Relaxed point defects in Ba2HfO4 (I4/mmm)

Each is one defect in a periodic cell, named by the atoms that it adds and removes. Nearby atoms may have rearranged, and its site needn't be the most stable one. Unless it was free, the lattice is the bulk crystal's, which may come from another functional.

One O vacancy (Ba18Hf9O35), relaxed in r2SCAN:
62
Lattice="-6.2493 -6.2493 -6.7412 -6.2493 6.2493 -6.7412 6.2493 6.2493 -6.7412" pbc="T T T"
O -4.14 4.14 -15.571
Ba -6.249 2.092 -15.472
Ba -2.101 2.101 -15.472
Ba -2.092 6.249 -15.472
O -10.427 0 -13.458
Hf -8.333 0 -13.477
Hf -4.166 0 -13.477
O -2.071 0 -13.458
O -8.331 2.082 -13.469
O -4.168 2.082 -13.469
O 0 2.071 -13.458
O -6.249 4.165 -13.49
Hf -4.164 4.164 -13.473
O -2.082 4.168 -13.469
Hf 0 4.166 -13.477
O -4.165 6.249 -13.49
O -2.082 8.331 -13.469
Hf 0 8.333 -13.477
O 0 10.427 -13.458
Ba -6.249 2.078 -11.486
Ba -2.108 2.108 -11.491
Ba -2.078 6.249 -11.486
O -8.301 0 -11.376
O -4.198 0 -11.376
O -4.185 4.185 -11.37
O 0 4.198 -11.376
O 0 8.301 -11.376
O -6.249 -2.105 -8.839
O -2.109 -2.109 -8.83
O -6.249 2.105 -8.839
O -2.109 2.109 -8.83
O 2.109 2.109 -8.83
O -2.105 6.249 -8.839
O 2.105 6.249 -8.839
Ba -4.148 -4.148 -8.731
Ba -4.158 0 -8.731
Ba -4.148 4.148 -8.731
Ba 4.148 4.148 -8.731
Ba 0 4.158 -8.731
Ba 0 0 -8.644
O -6.249 0 -6.764
O 0 6.249 -6.764
O -4.167 -2.082 -6.728
Hf -2.086 -2.086 -6.732
O -2.085 0 -6.749
O -4.167 2.082 -6.728
Hf -2.086 2.086 -6.732
O 0 2.085 -6.749
Hf 2.086 2.086 -6.732
O -2.082 4.167 -6.728
O 2.082 4.167 -6.728
Ba 0 0 -4.754
Ba -4.141 -4.141 -4.75
Ba -4.171 0 -4.745
Ba -4.141 4.141 -4.75
Ba 4.141 4.141 -4.75
Ba 0 4.171 -4.745
O -2.064 -2.064 -4.629
O -2.064 2.064 -4.629
O 2.064 2.064 -4.629
O 0 0 -2.111
Hf 0 0 -0.078
